Relaxed structures from a DFT study of Si on Ga's site in InGaZnO4 (P2/m); Ga and Zn ordered in rows

They can include metastable forms, forms that only their symmetry keeps from distorting, and reference structures, such as a clean host or a free molecule. Many lattices were held, and may come from another functional. Learned potentials proposed many of the starting structures, and made any amorphous part.

A supercell with the defect (11 Ga, 12 In, 48 O, 1 Si and 12 Zn atoms, charge +1), relaxed in r2SCAN:
84
Lattice="1.6403 4.7527 -8.5799 1.5974 -6.6892 -8.6074 -9.9304 5.6838 -0.0275" pbc="T T T"
O -0.124 -0.151 -16.905
O -5.005 2.817 -16.845
O -1.743 0.874 -15.013
O -6.663 3.779 -14.925
Ga -5.024 2.803 -14.752
Zn -0.065 -0.079 -14.615
O -3.364 -0.107 -12.786
O -5.029 2.804 -12.816
O -6.688 5.682 -12.787
O -1.665 2.817 -12.685
O 1.588 -2.868 -12.635
O -0.01 -0.04 -12.628
In -5.03 0.903 -11.697
In -1.697 0.908 -11.669
In -6.669 3.763 -11.693
In -3.352 3.767 -11.714
In 1.619 0.937 -11.583
In -0.023 -1.915 -11.542
O -3.382 1.837 -10.705
O -5.019 4.717 -10.708
O -0.108 -3.852 -10.601
O -1.727 -0.99 -10.592
O -1.66 4.723 -10.595
O -6.646 7.567 -10.615
O -5.051 -0.968 -10.489
O 1.648 -0.971 -10.465
O -6.657 1.874 -10.52
O -0.06 1.894 -10.479
Zn -3.362 1.913 -8.749
Zn -4.965 4.694 -8.748
Ga -1.725 4.703 -8.702
Zn -0.064 -3.848 -8.608
Zn -1.708 -0.96 -8.598
Ga -6.663 1.873 -8.577
Zn -6.632 7.558 -8.628
Ga -5.032 -0.99 -8.546
Ga -0.063 1.899 -8.533
Ga -8.302 4.72 -8.546
Ga -3.337 7.547 -8.517
O -3.417 -1.994 -8.381
O -3.287 3.807 -8.441
O -8.267 0.932 -8.294
O -5.023 0.917 -8.317
O 1.561 0.925 -8.347
O -6.66 3.766 -8.323
O -0.135 3.801 -8.282
O 0.007 -1.893 -8.248
O -1.711 0.998 -8.19
O -4.942 6.582 -8.191
O -5.047 -0.994 -6.443
O -6.712 1.85 -6.426
O -0.045 1.885 -6.414
O -8.318 4.693 -6.427
O -0.016 -3.813 -6.341
O -1.632 -0.907 -6.313
O -6.552 7.585 -6.308
O -3.274 2.189 -6.205
O -4.698 4.624 -6.222
O -1.931 4.601 -6.216
Zn -3.338 -1.93 -6.078
Ga -0.015 -1.913 -6.12
Ga -8.315 0.914 -6.148
Zn -4.987 0.966 -6.091
Ga -1.667 1 -6.119
Ga -4.927 6.604 -6.11
Zn -6.601 3.773 -6.048
Zn -0.055 3.813 -6.018
Zn -8.284 6.634 -6.042
Si -3.308 3.806 -5.823
O -0.008 -1.932 -4.175
O -1.678 0.973 -4.192
O -4.94 0.964 -4.116
O -6.583 3.826 -4.062
O -3.334 3.806 -4.145
O -8.281 6.644 -4.059
In -1.66 -0.975 -3.112
In -6.64 1.881 -3.112
In -3.323 1.875 -3.029
In -0.008 1.906 -3
In -8.291 4.731 -3.044
In -4.999 4.753 -2.926
O -0.057 -0.027 -2.017
O -4.971 2.807 -1.891
Zn -0.026 -0.003 -0.032

A supercell with the defect (11 Ga, 12 In, 48 O, 1 Si and 12 Zn atoms, charge +1), relaxed in HSE06:
84
Lattice="1.6403 4.7527 -8.5799 1.5974 -6.6892 -8.6074 -9.9304 5.6838 -0.0275" pbc="T T T"
O -0.132 -0.153 -16.917
O -5 2.821 -16.849
O -1.745 0.876 -15.01
O -6.655 3.785 -14.919
Ga -5.02 2.807 -14.743
Zn -0.068 -0.073 -14.607
O -3.366 -0.101 -12.781
O -5.029 2.804 -12.807
O -6.687 5.679 -12.777
O -1.667 2.819 -12.67
O 1.593 -2.867 -12.623
O -0.013 -0.036 -12.615
In -5.03 0.904 -11.693
In -1.698 0.909 -11.665
In -6.668 3.763 -11.687
In -3.354 3.766 -11.71
In 1.619 0.937 -11.586
In -0.022 -1.915 -11.549
O -3.382 1.837 -10.71
O -5.018 4.716 -10.711
O -0.109 -3.851 -10.619
O -1.728 -0.995 -10.608
O -1.66 4.726 -10.6
O -6.649 7.568 -10.626
O -5.047 -0.97 -10.498
O 1.644 -0.971 -10.474
O -6.658 1.872 -10.527
O -0.057 1.893 -10.485
Zn -3.361 1.912 -8.747
Zn -4.964 4.695 -8.745
Ga -1.724 4.704 -8.712
Zn -0.063 -3.849 -8.619
Ga -5.035 -0.992 -8.555
Zn -1.708 -0.964 -8.609
Ga -6.669 1.869 -8.587
Ga -8.308 4.716 -8.556
Zn -6.634 7.56 -8.634
Ga -0.064 1.896 -8.541
Ga -3.34 7.548 -8.527
O -3.424 -1.997 -8.387
O 1.554 0.918 -8.355
O -3.278 3.812 -8.438
O 0.01 -1.893 -8.253
O -8.265 0.935 -8.302
O -5.034 0.911 -8.327
O -6.671 3.758 -8.335
O -0.14 3.795 -8.294
O -1.702 0.995 -8.192
O -4.937 6.59 -8.194
O -5.05 -0.996 -6.438
O -6.719 1.846 -6.422
O -0.046 1.883 -6.41
O -8.325 4.69 -6.424
O -0.008 -3.809 -6.332
O -1.624 -0.906 -6.306
O -6.545 7.593 -6.302
O -3.268 2.189 -6.201
O -4.694 4.63 -6.215
O -1.928 4.603 -6.203
Zn -3.339 -1.927 -6.068
Ga -0.012 -1.913 -6.114
Ga -8.314 0.916 -6.137
Zn -4.996 0.964 -6.081
Ga -1.656 0.997 -6.112
Ga -4.922 6.616 -6.102
Zn -6.609 3.767 -6.039
Zn -0.05 3.809 -6.009
Zn -8.281 6.632 -6.035
Si -3.305 3.807 -5.823
O -0.012 -1.931 -4.168
O -1.678 0.97 -4.189
O -4.944 0.962 -4.101
O -6.587 3.822 -4.05
O -3.338 3.801 -4.147
O -8.278 6.644 -4.048
In -1.66 -0.976 -3.11
In -6.641 1.88 -3.105
In -3.324 1.874 -3.033
In -0.009 1.906 -3.003
In -8.292 4.731 -3.045
In -5 4.753 -2.935
O -0.056 -0.025 -2.03
O -4.969 2.812 -1.899
Zn -0.024 -0.001 -0.039

A supercell with the defect (11 Ga, 12 In, 48 O, 1 Si and 12 Zn atoms, charge +1), relaxed in PBEsol:
84
Lattice="1.6403 4.7527 -8.5799 1.5974 -6.6892 -8.6074 -9.9304 5.6838 -0.0275" pbc="T T T"
O -0.122 -0.142 -16.903
O -5.003 2.818 -16.848
O -1.743 0.88 -15.016
O -6.663 3.778 -14.932
Ga -5.022 2.804 -14.75
Zn -0.067 -0.067 -14.614
O -3.367 -0.088 -12.782
O -5.031 2.802 -12.811
O -6.68 5.676 -12.779
O -1.664 2.818 -12.685
O 1.598 -2.873 -12.637
O -0.012 -0.032 -12.631
In -5.029 0.905 -11.685
In -1.697 0.911 -11.659
In -6.668 3.762 -11.679
In -3.354 3.767 -11.729
In -0.03 -1.921 -11.573
In 1.619 0.936 -11.585
O -3.38 1.854 -10.686
O -5.006 4.71 -10.689
O -0.112 -3.851 -10.609
O -1.727 -0.997 -10.602
O -1.686 4.718 -10.575
O -6.647 7.566 -10.611
O -5.043 -0.971 -10.497
O 1.64 -0.975 -10.472
O -6.658 1.871 -10.517
O -0.059 1.893 -10.479
Zn -3.358 1.918 -8.735
Zn -4.959 4.694 -8.734
Ga -1.726 4.706 -8.68
Zn -0.063 -3.846 -8.618
Ga -5.028 -0.99 -8.555
Zn -1.705 -0.963 -8.611
Ga -6.666 1.871 -8.574
Ga -8.307 4.718 -8.554
Zn -6.632 7.56 -8.627
Ga -0.062 1.895 -8.534
Ga -3.336 7.553 -8.527
O -3.411 -1.989 -8.378
O -8.273 0.933 -8.295
O -5.02 0.918 -8.316
O 1.564 0.923 -8.347
O -6.659 3.767 -8.323
O -3.286 3.808 -8.299
O -0.13 3.799 -8.281
O 0.003 -1.897 -8.247
O -1.708 0.99 -8.196
O -4.941 6.587 -8.199
O -5.045 -0.994 -6.44
O -6.712 1.85 -6.432
O -0.044 1.881 -6.413
O -8.321 4.694 -6.429
O -0.015 -3.813 -6.338
O -1.634 -0.914 -6.316
O -6.558 7.586 -6.317
O -3.274 2.156 -6.208
O -4.725 4.641 -6.221
O -1.899 4.618 -6.219
Zn -3.338 -1.928 -6.078
Ga -0.015 -1.914 -6.116
Ga -8.316 0.914 -6.143
Zn -4.992 0.962 -6.091
Ga -1.662 0.988 -6.112
Ga -4.929 6.616 -6.108
Zn -6.61 3.771 -6.048
Zn -0.045 3.806 -6.014
Zn -8.284 6.63 -6.039
Si -3.305 3.805 -5.896
O -0.01 -1.93 -4.169
O -1.678 0.961 -4.182
O -3.331 3.803 -4.183
O -4.947 0.962 -4.118
O -6.591 3.821 -4.067
O -8.28 6.644 -4.059
In -1.665 -0.976 -3.095
In -6.639 1.88 -3.101
In -3.325 1.878 -3.043
In -0.009 1.904 -2.997
In -8.291 4.731 -3.043
In -4.992 4.751 -2.96
O -0.056 -0.027 -2.01
O -4.969 2.814 -1.902
Zn -0.024 -0.001 -0.028

A supercell with the defect (11 Ga, 12 In, 48 O, 1 Si and 12 Zn atoms, charge +1), relaxed in RPBE:
84
Lattice="1.6403 4.7527 -8.5799 1.5974 -6.6892 -8.6074 -9.9304 5.6838 -0.0275" pbc="T T T"
O -0.12 -0.143 -16.902
O -5.003 2.817 -16.855
O -1.742 0.879 -15.007
O -6.663 3.779 -14.927
Ga -5.022 2.804 -14.75
Zn -0.061 -0.072 -14.617
O -3.367 -0.093 -12.782
O -5.032 2.802 -12.814
O -6.682 5.678 -12.78
O -1.662 2.817 -12.69
O 1.595 -2.874 -12.64
O -0.008 -0.033 -12.635
In -5.03 0.904 -11.689
In -1.698 0.91 -11.666
In -6.669 3.762 -11.683
In -3.353 3.767 -11.735
In -0.031 -1.921 -11.572
In 1.618 0.936 -11.579
O -3.381 1.854 -10.689
O -5.005 4.71 -10.69
O -0.116 -3.851 -10.605
O -1.726 -0.994 -10.599
O -1.69 4.714 -10.572
O -6.643 7.565 -10.609
O -5.047 -0.968 -10.497
O 1.642 -0.977 -10.471
O -6.657 1.872 -10.518
O -0.063 1.893 -10.479
Zn -3.36 1.92 -8.738
Zn -4.959 4.691 -8.736
Ga -1.728 4.704 -8.676
Zn -0.066 -3.845 -8.615
Ga -5.03 -0.99 -8.557
Zn -1.705 -0.96 -8.609
Ga -6.666 1.872 -8.577
Ga -8.306 4.717 -8.554
Zn 1.614 4.749 -8.606
Zn -6.63 7.557 -8.626
Ga -0.064 1.895 -8.536
Ga -3.337 7.551 -8.528
O -3.411 -1.99 -8.387
O 1.563 0.925 -8.354
O 0.003 -1.895 -8.254
O -8.272 0.933 -8.303
O -5.019 0.918 -8.321
O -6.658 3.768 -8.326
O -3.287 3.807 -8.289
O -0.13 3.8 -8.281
O -1.712 0.992 -8.199
O -4.941 6.585 -8.201
O -5.044 -0.993 -6.433
O -6.71 1.851 -6.424
O -0.045 1.882 -6.407
O -8.319 4.694 -6.423
O -0.014 -3.812 -6.335
O -1.633 -0.911 -6.309
O -6.557 7.584 -6.31
O -3.275 2.162 -6.206
O -4.72 4.635 -6.223
O -1.906 4.614 -6.22
Zn -3.336 -1.927 -6.084
Ga -0.014 -1.913 -6.113
Ga -8.313 0.916 -6.142
Zn -4.98 0.967 -6.099
Ga -1.665 0.992 -6.11
Zn -6.601 3.779 -6.051
Ga -4.928 6.611 -6.106
Zn -0.048 3.813 -6.016
Zn -8.284 6.632 -6.04
Si -3.305 3.805 -5.893
O -0.008 -1.932 -4.168
O -1.678 0.963 -4.181
O -3.331 3.806 -4.186
O -4.944 0.963 -4.124
O -6.588 3.826 -4.069
O -8.284 6.644 -4.061
In -1.666 -0.976 -3.097
In -6.639 1.88 -3.108
In -3.326 1.878 -3.042
In -0.01 1.904 -2.993
In -8.292 4.731 -3.043
In -4.991 4.749 -2.951
O -0.059 -0.03 -2.007
O -4.971 2.809 -1.9
